Relaxed structures from a DFT study of C on O's site next to Mg on Hf's site in HfO2 (P21/c)

They can include metastable forms and reference structures, such as a clean host or a free molecule. Learned potentials proposed many of the starting structures, and made any amorphous part.

A periodic cell (CHf47MgO95, charge +2), relaxed in HSE06:
144
Lattice="-4.2463 10.3485 -5.2284 4.2463 10.3485 5.2284 11.134 -5.1742 -5.2284" pbc="T T T"
Hf 7.676 7.543 -9.038
O 6.39 6.419 -7.909
O 6.602 9.117 -7.769
O 6.647 3.894 -7.708
O 3.423 6.838 -7.068
O 8.513 1.748 -7.013
C 8.69 8.839 -7.011
Hf 5.077 2.78 -6.754
O 8.561 7.574 -6.773
Hf -0.015 7.984 -6.736
Hf 5.076 7.979 -6.746
Hf 7.216 10.629 -6.359
Hf 7.34 0.22 -6.294
Hf 2.202 5.374 -6.319
Hf 2.209 10.567 -6.316
Hf 7.27 5.291 -6.222
O 9.091 4.427 -6.117
O 9.049 -0.87 -6.034
O 3.912 4.251 -5.994
O -1.208 9.483 -5.985
O 3.923 9.46 -6.024
O 10.887 -3.847 -5.332
O 10.907 1.297 -5.344
O 5.769 1.359 -5.33
O 10.994 6.437 -5.288
O 0.638 6.501 -5.337
O 5.75 6.513 -5.337
O 0.647 11.682 -5.34
O 5.743 11.704 -5.344
O 10.867 11.672 -5.336
O 6.259 3.878 -5.118
O 1.12 9.02 -5.107
O 6.251 9.036 -5.138
O 8.129 11.153 -4.552
O 2.965 6.071 -4.463
O 8.065 0.87 -4.413
O 8.08 6.045 -4.445
O 2.966 11.221 -4.439
O -2.131 11.344 -4.348
Hf 9.762 -0.202 -4.16
Hf 9.831 4.994 -4.161
Hf 4.641 4.977 -4.119
Hf -0.418 10.14 -4.115
Hf 4.656 10.122 -4.129
Hf 9.868 10.182 -4.051
Hf 9.785 15.27 -4.136
Hf 6.897 2.379 -3.678
Hf 12.042 2.37 -3.711
Hf 1.765 7.533 -3.699
Hf 12.016 7.527 -3.716
Hf 6.916 7.567 -3.714
Hf 1.791 12.73 -3.713
Hf 6.896 12.692 -3.723
Hf 12.056 12.734 -3.693
O 8.62 3.474 -3.45
O 8.642 8.655 -3.477
O 8.616 -1.739 -3.425
O -1.631 8.649 -3.411
O 3.477 8.64 -3.392
O 3.511 13.811 -3.418
O 8.609 13.778 -3.423
O 3.437 3.534 -3.332
O -1.895 14.167 -2.973
O 5.325 1.257 -2.718
O 10.433 1.283 -2.735
O 0.192 6.437 -2.72
O 5.342 6.43 -2.724
O 10.446 6.439 -2.723
O 0.268 11.562 -2.741
O 5.333 11.591 -2.733
O 10.472 11.594 -2.706
O 5.326 16.769 -2.719
O 0.694 14.286 -2.586
O 5.813 -1.266 -2.491
O 0.662 3.921 -2.501
O 5.796 3.916 -2.511
O 10.942 3.929 -2.508
O 0.696 9.06 -2.493
O 5.807 9.079 -2.507
O 10.942 9.097 -2.485
O 5.832 14.239 -2.51
O 2.568 6.793 -1.855
O 7.675 11.986 -1.89
O 12.796 1.63 -1.845
O 2.531 1.672 -1.827
O 7.646 1.72 -1.82
O 7.655 6.902 -1.84
O 12.771 6.865 -1.839
O 2.52 12.064 -1.809
O 2.521 17.231 -1.802
Hf -0.919 2.804 -1.568
Hf 9.346 2.843 -1.551
Hf 4.228 2.795 -1.508
Hf -0.883 7.975 -1.528
Hf 4.243 7.959 -1.534
Hf 9.365 7.975 -1.531
Mg -0.366 12.953 -1.467
Hf 4.235 13.144 -1.524
Hf 1.344 0.207 -1.083
Hf 1.344 5.379 -1.075
Hf 6.479 5.394 -1.103
Hf 11.588 5.384 -1.083
Hf 1.375 10.528 -1.078
Hf 6.459 10.547 -1.085
Hf 1.314 15.722 -1.101
O 8.185 4.323 -0.813
O 13.297 4.269 -0.768
O 3.059 9.42 -0.771
O 8.179 9.461 -0.793
O 3.023 14.631 -0.795
O 2.951 4.128 -0.584
O 4.878 6.476 -0.098
O 10.031 6.513 -0.113
O 4.9 11.667 -0.114
O 0.215 3.826 0.106
O 10.494 3.844 0.108
O 5.378 3.858 0.079
O 0.222 8.977 0.103
O 5.386 8.998 0.117
O 10.492 9.029 0.119
O 0.099 14.227 0.082
O 5.352 14.19 0.111
O 0.248 19.376 0.136
O 2.125 6.101 0.758
O 7.216 6.069 0.785
O 12.356 6.05 0.8
O 2.135 11.233 0.802
O 7.234 11.27 0.768
O 2.051 16.39 0.804
Hf 3.871 5.032 1.083
Hf 8.928 4.958 1.091
Hf 3.809 10.127 1.098
Hf 8.923 10.141 1.089
Hf 3.782 15.311 1.082
Hf 11.137 7.54 1.524
Hf 6.053 7.559 1.545
Hf 6.017 12.72 1.534
O 2.601 8.651 1.849
O 7.732 8.67 1.848
O 2.584 13.821 1.807
O 4.459 6.463 2.515
O 4.456 11.609 2.511
O 4.93 9.104 2.751
Hf 3.351 7.971 3.705

A periodic cell (CHf47MgO95, charge +1, net moment 1 μB), relaxed in HSE06:
144
Lattice="-4.2463 10.3485 -5.2284 4.2463 10.3485 5.2284 11.134 -5.1742 -5.2284" pbc="T T T"
Hf 7.7 7.581 -8.972
O 6.306 6.424 -7.946
O 6.528 9.127 -7.788
O 6.666 3.918 -7.714
O 3.405 6.84 -7.073
O 8.509 1.75 -7.017
O 8.422 7.439 -6.866
C 8.799 8.789 -6.872
Hf 5.098 2.802 -6.763
Hf 5.067 7.98 -6.763
Hf -0.024 7.987 -6.736
Hf 7.259 10.572 -6.39
Hf 7.333 0.222 -6.302
Hf 2.2 5.375 -6.322
Hf 7.307 5.378 -6.26
Hf 2.205 10.571 -6.318
O 9.094 4.43 -6.111
O 9.041 -0.87 -6.04
O 3.912 4.253 -6.002
O -1.212 9.485 -5.984
O 3.907 9.456 -6.023
O 5.761 11.678 -5.359
O 10.889 -3.847 -5.338
O 10.9 1.307 -5.348
O 5.765 1.369 -5.34
O 10.99 6.448 -5.279
O 0.642 6.505 -5.338
O 5.747 6.519 -5.342
O 0.643 11.683 -5.339
O 10.876 11.66 -5.346
O 6.275 3.901 -5.131
O 1.115 9.025 -5.104
O 6.241 9.027 -5.139
O 8.14 11.14 -4.558
O 2.97 6.073 -4.466
O 8.056 0.879 -4.424
O 8.078 6.048 -4.432
O 2.968 11.23 -4.445
O -2.144 11.334 -4.348
Hf 9.75 -0.206 -4.16
Hf 9.829 4.997 -4.158
Hf 4.657 4.978 -4.132
Hf -0.429 10.15 -4.11
Hf 4.66 10.125 -4.142
Hf 9.88 10.152 -4.083
Hf 9.794 15.288 -4.144
Hf 6.897 2.394 -3.692
Hf 12.039 2.37 -3.712
Hf 1.769 7.538 -3.701
Hf 12.033 7.529 -3.708
Hf 6.909 7.569 -3.715
Hf 1.783 12.729 -3.702
Hf 6.921 12.674 -3.74
Hf 12.053 12.733 -3.698
O 8.644 8.645 -3.474
O 8.563 -1.725 -3.437
O 8.627 3.47 -3.449
O 3.479 8.644 -3.392
O -1.633 8.651 -3.409
O 3.507 13.81 -3.414
O 8.624 13.777 -3.433
O 3.447 3.532 -3.339
O -1.926 14.156 -2.994
O 5.325 1.262 -2.725
O 10.447 1.281 -2.744
O 0.194 6.439 -2.721
O 5.339 6.43 -2.727
O 10.45 6.437 -2.717
O 0.261 11.574 -2.729
O 5.344 11.593 -2.744
O 10.472 11.586 -2.727
O 5.31 16.765 -2.719
O 0.707 14.283 -2.564
O 5.798 -1.263 -2.491
O 0.674 3.921 -2.495
O 5.798 3.918 -2.507
O 10.943 3.926 -2.507
O 0.693 9.067 -2.491
O 5.808 9.081 -2.508
O 10.935 9.093 -2.48
O 5.835 14.239 -2.514
O 12.809 1.619 -1.854
O 2.565 6.799 -1.857
O 7.684 11.994 -1.891
O 2.536 1.674 -1.828
O 7.647 1.716 -1.829
O 7.646 6.9 -1.833
O 12.777 6.868 -1.825
O 2.535 12.055 -1.812
O 2.517 17.232 -1.806
Hf -0.906 2.803 -1.548
Hf 4.227 2.801 -1.507
Hf 9.356 2.823 -1.548
Hf -0.888 7.983 -1.526
Hf 4.241 7.957 -1.529
Hf 9.36 7.973 -1.531
Hf 4.244 13.145 -1.53
Mg -0.417 12.99 -1.44
Hf 1.338 0.219 -1.074
Hf 1.338 5.383 -1.071
Hf 6.471 5.393 -1.092
Hf 11.589 5.383 -1.084
Hf 1.367 10.541 -1.076
Hf 6.465 10.555 -1.094
Hf 1.324 15.714 -1.098
O 8.18 4.308 -0.81
O 13.296 4.269 -0.781
O 3.054 9.421 -0.771
O 8.175 9.463 -0.796
O 3.046 14.638 -0.797
O 2.948 4.135 -0.593
O 4.873 6.473 -0.095
O 10.02 6.507 -0.116
O 4.904 11.668 -0.12
O 0.208 3.836 0.112
O 10.495 3.83 0.105
O 5.363 3.855 0.095
O 0.224 8.985 0.105
O 5.385 9 0.115
O 10.478 9.029 0.116
O 0.209 14.23 0.137
O 5.362 14.19 0.114
O 0.246 19.367 0.129
O 12.338 6.041 0.799
O 2.122 6.113 0.751
O 7.217 6.063 0.788
O 2.14 11.235 0.801
O 7.233 11.271 0.765
O 2.071 16.403 0.803
Hf 8.928 4.947 1.088
Hf 3.828 4.993 1.123
Hf 3.812 10.125 1.097
Hf 8.919 10.142 1.09
Hf 3.788 15.31 1.087
Hf 6.042 7.549 1.539
Hf 11.121 7.535 1.52
Hf 6.021 12.723 1.534
O 2.602 8.653 1.846
O 7.725 8.669 1.842
O 2.605 13.817 1.815
O 4.456 6.455 2.511
O 4.461 11.611 2.507
O 4.929 9.104 2.749
Hf 3.353 7.969 3.702

A periodic cell (CHf47MgO95, net moment 2 μB), relaxed in HSE06:
144
Lattice="-4.2463 10.3485 -5.2284 4.2463 10.3485 5.2284 11.134 -5.1742 -5.2284" pbc="T T T"
Mg 7.664 7.83 -8.984
O 6.215 6.435 -7.881
C 8.891 6.21 -7.789
O 6.683 3.884 -7.74
O 6.636 9.137 -7.724
O 8.531 1.673 -7.071
O 3.396 6.875 -7.05
Hf 5.095 2.793 -6.771
Hf 5.129 7.964 -6.773
Hf -0.039 8.012 -6.726
Hf 7.325 0.213 -6.315
Hf 7.28 5.337 -6.331
Hf 2.212 5.398 -6.32
Hf 2.231 10.57 -6.322
Hf 7.327 10.55 -6.335
O 8.996 -0.912 -6.01
O 8.985 4.187 -5.951
O 3.918 4.278 -6.01
O 8.99 9.334 -5.99
O 3.92 9.46 -6.016
O -1.241 9.54 -5.916
O 10.949 -3.877 -5.374
O 10.908 6.512 -5.385
O 5.78 11.675 -5.357
O 5.753 1.336 -5.342
O 10.888 1.357 -5.342
O 0.643 6.512 -5.339
O 5.756 6.491 -5.313
O 0.638 11.664 -5.335
O 10.892 11.676 -5.348
O 6.244 3.857 -5.121
O 1.122 9.014 -5.094
O 6.24 9.011 -5.113
O 8.189 6.228 -4.654
O 8.088 0.921 -4.452
O 2.984 11.245 -4.452
O 8.109 11.24 -4.468
O 2.957 6.041 -4.429
Hf 9.8 4.976 -4.172
Hf 9.786 -0.212 -4.144
Hf 4.66 4.951 -4.13
Hf -0.363 10.092 -4.072
Hf 4.68 10.126 -4.147
Hf 9.79 10.112 -4.145
Hf 9.846 15.366 -4.121
O -2.183 11.287 -3.873
Hf 6.901 2.382 -3.696
Hf 12.016 2.38 -3.713
Hf 1.788 7.52 -3.687
Hf 6.903 7.545 -3.718
Hf 12.032 7.552 -3.705
Hf 1.825 12.734 -3.715
Hf 6.922 12.721 -3.719
Hf 12.029 12.707 -3.703
O 8.583 -1.687 -3.398
O 3.478 3.452 -3.385
O 8.563 3.565 -3.361
O -1.616 8.614 -3.406
O 3.484 8.645 -3.406
O 8.576 8.688 -3.359
O 3.506 13.847 -3.39
O 8.619 13.839 -3.411
O -1.655 13.864 -3.345
O 5.331 1.265 -2.725
O 10.446 1.292 -2.744
O 0.208 6.414 -2.722
O 5.337 6.43 -2.73
O 10.461 6.439 -2.748
O 0.333 11.607 -2.748
O 5.345 11.609 -2.741
O 10.45 11.589 -2.737
O 5.309 16.803 -2.719
O 5.785 -1.249 -2.482
O 0.681 3.901 -2.51
O 5.789 3.917 -2.492
O 10.934 3.927 -2.503
O 0.688 9.081 -2.483
O 5.806 9.084 -2.497
O 10.919 9.079 -2.501
O 0.704 14.256 -2.48
O 5.829 14.279 -2.504
O 7.691 6.801 -1.892
O 7.661 1.702 -1.838
O 12.786 1.669 -1.841
O 2.531 6.867 -1.825
O 12.786 6.868 -1.833
O 7.659 12.027 -1.84
O 2.577 12.055 -1.819
O 2.513 17.255 -1.804
O 2.487 1.694 -1.743
Hf -0.847 13.18 -1.589
Hf -0.888 2.808 -1.504
Hf 4.218 2.789 -1.506
Hf 9.366 2.821 -1.529
Hf -0.914 7.966 -1.516
Hf 4.237 7.964 -1.529
Hf 9.356 7.97 -1.529
Hf 4.262 13.157 -1.526
Hf 1.252 0.177 -1.144
Hf 1.312 5.375 -1.079
Hf 6.458 5.38 -1.085
Hf 11.608 5.391 -1.089
Hf 1.361 10.582 -1.091
Hf 6.459 10.556 -1.087
Hf 1.348 15.744 -1.079
O 3.035 4.286 -0.783
O 8.154 4.267 -0.751
O 13.312 4.288 -0.781
O 8.141 9.42 -0.755
O 3.049 9.456 -0.793
O 3.06 14.647 -0.793
O 4.906 6.505 -0.122
O 10.031 6.5 -0.118
O 4.9 11.674 -0.121
O 5.358 3.84 0.123
O 10.498 3.846 0.109
O 0.174 3.911 0.056
O 0.231 9.047 0.115
O 5.361 9.014 0.123
O 10.472 9.021 0.125
O 0.238 14.205 0.107
O 5.372 14.186 0.119
O 0.264 19.377 0.122
O 2.078 6.077 0.777
O 7.235 6.095 0.779
O 12.358 6.079 0.79
O 2.088 11.243 0.782
O 7.209 11.24 0.798
O 2.085 16.4 0.789
Hf 3.756 4.941 1.096
Hf 8.938 4.971 1.089
Hf 3.783 10.128 1.072
Hf 8.912 10.137 1.098
Hf 3.797 15.3 1.09
Hf 6.02 7.537 1.522
Hf 11.144 7.55 1.533
Hf 6.016 12.72 1.536
O 2.599 8.648 1.828
O 2.603 13.826 1.832
O 7.693 8.693 1.882
O 4.458 6.426 2.495
O 4.448 11.593 2.476
O 4.905 9.096 2.73
Hf 3.328 7.963 3.707

A periodic cell (CHf47MgO95, charge +2), relaxed in DD-r2SCAN (22% exact exchange):
144
Lattice="-4.2408 10.328 -5.2028 4.2408 10.328 5.2028 11.0645 -5.164 -5.2028" pbc="T T T"
Hf 7.61 7.533 -8.995
O 6.321 6.413 -7.875
O 6.602 3.897 -7.679
O 6.555 9.104 -7.737
O 8.436 1.769 -6.962
O 3.37 6.847 -7.019
C 8.623 8.799 -6.954
Hf 5.04 2.777 -6.724
O 8.472 7.538 -6.722
Hf -0.034 7.966 -6.706
Hf 5.033 7.961 -6.717
Hf 7.284 0.218 -6.268
Hf 2.171 5.362 -6.291
Hf 2.179 10.545 -6.291
Hf 7.157 10.605 -6.326
Hf 7.227 5.293 -6.204
O 9.046 4.442 -6.108
O 9.002 -0.845 -6.027
O 3.888 4.263 -5.986
O -1.207 9.481 -5.974
O 3.902 9.465 -6.018
O 10.813 -3.836 -5.305
O 10.832 1.299 -5.316
O 5.72 1.361 -5.303
O 10.917 6.432 -5.264
O 0.612 6.491 -5.309
O 5.705 6.505 -5.313
O 0.624 11.661 -5.315
O 5.693 11.682 -5.316
O 10.791 11.651 -5.309
O 6.222 3.871 -5.104
O 1.107 9.001 -5.09
O 6.208 9.017 -5.118
O 8.066 11.122 -4.519
O 7.996 0.847 -4.376
O 2.926 6.043 -4.43
O 8.015 6.014 -4.405
O 2.925 11.18 -4.404
O -2.142 11.311 -4.318
Hf 9.703 -0.197 -4.142
Hf 4.612 4.971 -4.105
Hf 9.773 4.989 -4.143
Hf -0.426 10.124 -4.098
Hf 4.621 10.106 -4.11
Hf 9.727 15.246 -4.119
Hf 9.807 10.164 -4.035
Hf 6.851 2.381 -3.667
Hf 11.97 2.367 -3.695
Hf 1.745 7.522 -3.685
Hf 11.943 7.518 -3.703
Hf 6.87 7.556 -3.699
Hf 1.772 12.708 -3.7
Hf 6.852 12.674 -3.707
Hf 11.983 12.714 -3.678
O 8.584 3.447 -3.456
O 8.6 8.624 -3.476
O 8.58 -1.757 -3.432
O -1.62 8.615 -3.413
O 3.464 8.604 -3.396
O 8.574 13.735 -3.427
O 3.499 13.764 -3.422
O 3.423 3.514 -3.333
O -1.877 14.109 -2.936
O 5.285 1.254 -2.706
O 10.367 1.279 -2.719
O 0.176 6.424 -2.704
O 5.303 6.417 -2.712
O 10.381 6.425 -2.709
O 0.252 11.541 -2.728
O 5.294 11.567 -2.719
O 10.408 11.572 -2.691
O 5.284 16.736 -2.704
O 0.694 14.259 -2.577
O 5.784 -1.26 -2.488
O 0.658 3.915 -2.495
O 5.767 3.912 -2.507
O 10.889 3.922 -2.503
O 0.691 9.046 -2.488
O 5.777 9.065 -2.502
O 10.888 9.082 -2.483
O 5.803 14.215 -2.505
O 7.62 11.984 -1.867
O 12.721 1.635 -1.825
O 2.502 1.684 -1.81
O 7.588 1.74 -1.797
O 2.54 6.794 -1.832
O 7.597 6.909 -1.815
O 12.688 6.874 -1.815
O 2.489 12.06 -1.786
O 2.489 17.217 -1.779
Hf -0.919 2.796 -1.562
Hf 4.205 2.786 -1.505
Hf 9.296 2.835 -1.545
Hf 4.22 7.941 -1.528
Hf -0.883 7.959 -1.522
Hf 9.316 7.957 -1.525
Mg -0.367 12.93 -1.466
Hf 4.211 13.116 -1.52
Hf 1.333 0.204 -1.083
Hf 1.33 5.364 -1.071
Hf 6.442 5.382 -1.101
Hf 11.526 5.372 -1.082
Hf 1.36 10.507 -1.077
Hf 6.423 10.526 -1.085
Hf 1.304 15.689 -1.097
O 8.157 4.336 -0.83
O 13.242 4.28 -0.786
O 3.054 9.422 -0.789
O 8.151 9.463 -0.81
O 3.022 14.624 -0.811
O 2.938 4.123 -0.587
O 4.845 6.464 -0.096
O 9.974 6.503 -0.11
O 4.868 11.647 -0.113
O 0.218 3.818 0.1
O 5.357 3.849 0.072
O 10.449 3.834 0.099
O 0.228 8.961 0.095
O 5.366 8.979 0.109
O 10.447 9.01 0.109
O 0.103 14.2 0.072
O 5.333 14.161 0.104
O 0.253 19.337 0.127
O 7.169 6.038 0.795
O 12.282 6.019 0.81
O 2.101 6.064 0.772
O 2.109 11.191 0.814
O 7.189 11.233 0.775
O 2.028 16.338 0.817
Hf 3.852 5.018 1.081
Hf 8.888 4.953 1.083
Hf 3.794 10.11 1.09
Hf 8.885 10.126 1.081
Hf 3.768 15.285 1.076
Hf 6.025 7.547 1.534
Hf 11.085 7.53 1.512
Hf 5.989 12.699 1.522
O 2.606 8.614 1.819
O 7.712 8.636 1.82
O 2.591 13.774 1.777
O 4.438 6.446 2.504
O 4.434 11.585 2.5
O 4.919 9.087 2.728
Hf 3.347 7.953 3.685

A periodic cell (CHf47MgO95, charge +1, net moment 1 μB), relaxed in DD-r2SCAN (22% exact exchange):
144
Lattice="-4.2408 10.328 -5.2028 4.2408 10.328 5.2028 11.0645 -5.164 -5.2028" pbc="T T T"
Hf 7.636 7.57 -8.926
O 6.243 6.416 -7.906
O 6.481 9.112 -7.752
O 6.62 3.919 -7.683
O 8.432 1.768 -6.965
O 3.353 6.848 -7.023
O 8.349 7.416 -6.815
C 8.735 8.766 -6.821
Hf 5.059 2.796 -6.731
Hf -0.042 7.968 -6.703
Hf 5.025 7.961 -6.731
Hf 7.198 10.55 -6.355
Hf 7.278 0.219 -6.273
Hf 2.169 5.362 -6.292
Hf 2.175 10.548 -6.29
Hf 7.263 5.374 -6.237
O 9.048 4.439 -6.098
O 8.995 -0.846 -6.03
O 3.888 4.263 -5.991
O -1.212 9.482 -5.969
O 3.885 9.458 -6.014
O 10.816 -3.837 -5.308
O 10.824 1.307 -5.318
O 5.715 1.368 -5.311
O 10.915 6.44 -5.253
O 0.617 6.494 -5.307
O 5.702 6.508 -5.315
O 10.801 11.639 -5.317
O 0.619 11.662 -5.311
O 5.712 11.658 -5.329
O 6.236 3.891 -5.113
O 1.101 9.005 -5.085
O 6.199 9.008 -5.117
O 8.077 11.108 -4.524
O 7.987 0.856 -4.385
O 2.931 6.045 -4.432
O 8.014 6.018 -4.394
O 2.927 11.19 -4.408
O -2.155 11.3 -4.315
Hf 9.692 -0.202 -4.14
Hf 4.626 4.971 -4.116
Hf 9.77 4.99 -4.138
Hf -0.437 10.132 -4.091
Hf 4.626 10.108 -4.12
Hf 9.819 10.134 -4.064
Hf 9.736 15.263 -4.124
Hf 6.852 2.394 -3.679
Hf 11.967 2.368 -3.695
Hf 1.749 7.525 -3.685
Hf 11.96 7.519 -3.693
Hf 6.863 7.556 -3.699
Hf 1.763 12.706 -3.686
Hf 6.875 12.655 -3.721
Hf 11.981 12.712 -3.681
O 8.589 3.444 -3.451
O 8.601 8.613 -3.469
O 8.529 -1.743 -3.441
O -1.622 8.616 -3.409
O 3.464 8.609 -3.393
O 8.587 13.734 -3.434
O 3.493 13.765 -3.415
O 3.432 3.511 -3.339
O -1.913 14.111 -2.972
O 5.286 1.259 -2.71
O 10.38 1.278 -2.726
O 0.178 6.425 -2.703
O 5.3 6.416 -2.712
O 10.385 6.422 -2.701
O 0.247 11.55 -2.714
O 5.304 11.569 -2.727
O 10.407 11.563 -2.709
O 5.269 16.73 -2.702
O 0.702 14.254 -2.553
O 5.769 -1.258 -2.485
O 0.669 3.915 -2.487
O 5.769 3.913 -2.5
O 10.889 3.919 -2.499
O 0.688 9.051 -2.484
O 5.777 9.066 -2.5
O 10.881 9.076 -2.475
O 5.806 14.213 -2.507
O 7.63 11.989 -1.867
O 12.733 1.624 -1.833
O 2.508 1.684 -1.809
O 7.591 1.734 -1.805
O 2.538 6.798 -1.835
O 7.59 6.905 -1.808
O 12.695 6.874 -1.8
O 2.505 12.049 -1.787
O 2.487 17.217 -1.781
Hf -0.906 2.794 -1.54
Hf 4.205 2.792 -1.503
Hf 9.306 2.815 -1.541
Hf 4.219 7.938 -1.522
Hf -0.887 7.965 -1.519
Hf 9.311 7.954 -1.524
Hf 4.221 13.116 -1.523
Mg -0.418 12.962 -1.437
Hf 1.327 0.216 -1.071
Hf 1.326 5.369 -1.066
Hf 6.434 5.38 -1.088
Hf 11.527 5.37 -1.08
Hf 1.353 10.518 -1.073
Hf 6.429 10.532 -1.09
Hf 1.314 15.68 -1.093
O 8.152 4.319 -0.824
O 13.241 4.279 -0.794
O 3.049 9.42 -0.785
O 8.146 9.462 -0.809
O 3.043 14.628 -0.81
O 2.937 4.132 -0.598
O 4.842 6.461 -0.093
O 9.964 6.496 -0.111
O 4.873 11.647 -0.116
O 0.212 3.828 0.109
O 5.343 3.845 0.09
O 10.449 3.821 0.099
O 0.23 8.968 0.099
O 5.366 8.98 0.109
O 10.434 9.009 0.109
O 0.21 14.2 0.126
O 5.342 14.16 0.108
O 0.251 19.328 0.122
O 7.171 6.034 0.799
O 12.265 6.009 0.811
O 2.101 6.083 0.761
O 2.116 11.193 0.815
O 7.188 11.233 0.775
O 2.049 16.352 0.817
Hf 8.889 4.942 1.082
Hf 3.811 4.981 1.12
Hf 3.798 10.108 1.091
Hf 8.881 10.126 1.083
Hf 3.774 15.283 1.082
Hf 6.014 7.536 1.53
Hf 11.069 7.524 1.511
Hf 5.994 12.7 1.525
O 2.607 8.617 1.821
O 7.705 8.635 1.817
O 2.611 13.77 1.788
O 4.436 6.438 2.502
O 4.44 11.586 2.499
O 4.919 9.086 2.729
Hf 3.349 7.95 3.683

A periodic cell (CHf47MgO95, net moment 2 μB), relaxed in DD-r2SCAN (22% exact exchange):
144
Lattice="-4.2408 10.328 -5.2028 4.2408 10.328 5.2028 11.0645 -5.164 -5.2028" pbc="T T T"
Mg 7.601 7.806 -8.954
C 8.817 6.182 -7.778
O 6.157 6.421 -7.84
O 6.63 3.877 -7.704
O 6.589 9.118 -7.693
O 8.456 1.686 -7.023
O 3.346 6.88 -6.999
Hf 5.05 2.784 -6.737
Hf 5.086 7.947 -6.741
Hf -0.057 7.991 -6.694
Hf 7.268 0.211 -6.285
Hf 7.223 5.324 -6.3
Hf 2.18 5.385 -6.289
Hf 2.2 10.546 -6.292
Hf 7.269 10.526 -6.306
O 8.947 -0.89 -5.998
O 3.893 4.288 -5.995
O 8.934 9.322 -5.973
O 3.896 9.46 -6.003
O 8.93 4.19 -5.931
O -1.242 9.531 -5.903
O 10.831 6.5 -5.36
O 10.865 -3.864 -5.339
O 5.702 1.336 -5.311
O 10.812 1.356 -5.312
O 0.617 6.502 -5.308
O 5.706 6.479 -5.284
O 0.614 11.644 -5.306
O 5.728 11.654 -5.326
O 10.816 11.654 -5.318
O 6.203 3.848 -5.098
O 1.107 8.997 -5.076
O 6.199 8.992 -5.092
O 8.13 6.212 -4.628
O 8.024 0.905 -4.415
O 2.914 6.012 -4.39
O 2.942 11.204 -4.413
O 8.044 11.202 -4.433
Hf 9.741 4.969 -4.152
Hf 9.73 -0.209 -4.124
Hf 4.624 4.946 -4.108
Hf -0.375 10.079 -4.059
Hf 4.646 10.11 -4.126
Hf 9.73 10.095 -4.125
Hf 9.782 15.338 -4.099
O -2.193 11.255 -3.894
Hf 6.853 2.381 -3.678
Hf 11.945 2.379 -3.695
Hf 1.765 7.512 -3.67
Hf 6.855 7.534 -3.699
Hf 11.96 7.541 -3.689
Hf 1.803 12.712 -3.698
Hf 6.874 12.698 -3.701
Hf 11.956 12.686 -3.685
O 8.542 -1.7 -3.398
O 3.462 3.428 -3.385
O 8.518 3.549 -3.355
O -1.612 8.588 -3.403
O 3.469 8.61 -3.406
O 8.533 8.659 -3.353
O 3.491 13.801 -3.389
O 8.576 13.795 -3.409
O -1.65 13.819 -3.344
O 5.291 1.262 -2.708
O 10.38 1.288 -2.726
O 0.191 6.402 -2.706
O 5.295 6.416 -2.711
O 10.394 6.426 -2.733
O 0.317 11.585 -2.733
O 5.302 11.584 -2.722
O 10.383 11.565 -2.719
O 5.267 16.769 -2.701
O 5.755 -1.245 -2.475
O 0.675 3.898 -2.503
O 5.757 3.912 -2.483
O 10.878 3.921 -2.496
O 0.681 9.067 -2.477
O 5.775 9.068 -2.487
O 10.864 9.064 -2.495
O 0.695 14.23 -2.474
O 5.799 14.254 -2.497
O 7.637 6.801 -1.87
O 7.604 1.717 -1.813
O 12.707 1.681 -1.817
O 2.497 6.876 -1.8
O 12.702 6.874 -1.808
O 7.601 12.02 -1.816
O 2.543 12.052 -1.793
O 2.48 17.239 -1.778
O 2.46 1.708 -1.722
Hf -0.845 13.149 -1.586
Hf -0.888 2.801 -1.497
Hf 4.194 2.782 -1.498
Hf 9.316 2.814 -1.52
Hf -0.912 7.948 -1.51
Hf 4.211 7.946 -1.519
Hf 9.307 7.953 -1.521
Hf 4.237 13.129 -1.517
Hf 1.244 0.182 -1.126
Hf 1.3 5.363 -1.076
Hf 6.419 5.368 -1.077
Hf 11.545 5.379 -1.085
Hf 6.42 10.532 -1.08
Hf 1.35 10.558 -1.087
Hf 1.336 15.711 -1.075
O 3.031 4.297 -0.797
O 8.121 4.275 -0.76
O 13.254 4.297 -0.793
O 8.109 9.418 -0.764
O 3.046 9.458 -0.804
O 3.055 14.638 -0.807
O 4.872 6.494 -0.115
O 9.973 6.49 -0.114
O 4.868 11.654 -0.113
O 5.336 3.832 0.12
O 10.451 3.837 0.104
O 0.18 3.902 0.051
O 0.235 9.027 0.109
O 5.34 8.996 0.12
O 10.427 9.003 0.119
O 0.241 14.174 0.099
O 5.351 14.157 0.113
O 0.265 19.338 0.121
O 2.056 6.049 0.788
O 12.282 6.048 0.803
O 7.186 6.067 0.793
O 2.064 11.201 0.796
O 7.162 11.201 0.809
O 2.062 16.351 0.8
Hf 3.74 4.935 1.09
Hf 8.897 4.965 1.085
Hf 3.769 10.113 1.071
Hf 8.872 10.121 1.093
Hf 3.782 15.275 1.084
Hf 5.99 7.527 1.518
Hf 11.091 7.539 1.525
Hf 5.987 12.699 1.529
O 2.605 8.613 1.803
O 2.607 13.78 1.804
O 7.672 8.659 1.858
O 4.435 6.411 2.488
O 4.426 11.571 2.473
O 4.896 9.084 2.717
Hf 3.325 7.946 3.691
